Computed properties of FrScSe2 (R-3m)

This crystal was derived from FrLuSe2 (R-3m; itself a constructed crystal) by replacing Lu by Sc.

Method
r2SCAN: meta-GGA DFT (our DFT code), gave the structure
HSE06: hybrid DFT (VASP), relaxed for itself
PBEsol: plane-wave DFT (our DFT code), relaxed for itself
PET-MAD-S 1.6+D3(BJ): machine-learned potential, relaxed for itself

Computing times, on virtual CPUs of a shared AMD EPYC server
Method | k-points | One run
r2SCAN (our DFT code) | 8×8×8 | 52 s on 1 CPU
PBEsol (our DFT code) | 8×8×8 | 36 s on 1 CPU
r2SCAN+D3(BJ)-ATM (our DFT code) | 8×8×8 | 22 s on 1 CPU
MS0 (VASP) | 8×8×8 | not given
HISS (our DFT code) | 4×4×4 | 52 s on 1 CPU
HSE06 (VASP) | 4×4×4 | not given
PET-MAD-S 1.6+D3(BJ) | n/a | under 1 s on 1 CPU
One run is the wall time to compute the 4-atom cell from scratch, at fixed geometry with those k-points, plus any analysis of its bands, orbitals and charges, which differs between methods. Semilocal runs correct the energies, forces and stresses of HISS (our DFT code) and HSE06 (VASP) for a coarse k-mesh, and a single run's time leaves them out.

The HSE06 k-mesh is coarse, which can put its gap about 0.05 eV off.

Structure
The crystal is trigonal (R-3m). Its primitive cell in fractional coordinates:
a, b, c = 4.064, 4.064, 8.741 Å; α, β, γ = 103.44°, 90°, 120°
Se 0.7758 0.5516 0.3273
Se 0.2242 0.4484 0.6727
Sc 0.5 0 0.5
Fr 0 0 0

Sc has 6 Se at 2.76 Å.

Properties
Property | Method and value
Band gap (eV) | r2SCAN gives 1.70, HSE06 gives 2.25, PBEsol gives 1.17
Formation energy (eV/atom) | r2SCAN gives −1.794, HSE06 gives −1.725, PBEsol gives −1.548, PET-MAD-S 1.6+D3(BJ) gives −1.783
Volume per atom (Å³) | r2SCAN gives 30.12, HSE06 gives 29.97, PBEsol gives 28.80, PET-MAD-S 1.6+D3(BJ) gives 29.83
Mean static permittivity | r2SCAN gives 14.8, PBEsol gives 16.7
Bulk modulus (GPa) | PBEsol gives 42, PET-MAD-S 1.6+D3(BJ) gives 41
Harmonic-mean electron mass (m_e) | r2SCAN gives 0.545, HSE06 gives 0.480, PBEsol gives 0.477
Harmonic-mean hole mass (m_e) | r2SCAN gives 0.44, HSE06 gives 0.43, PBEsol gives 0.37

In r2SCAN the gap is indirect; the valence edge is mainly Se p; the conduction edge is mainly Sc d.

Stability
At 0 K, r2SCAN finds no imaginary vibration at the zone centre.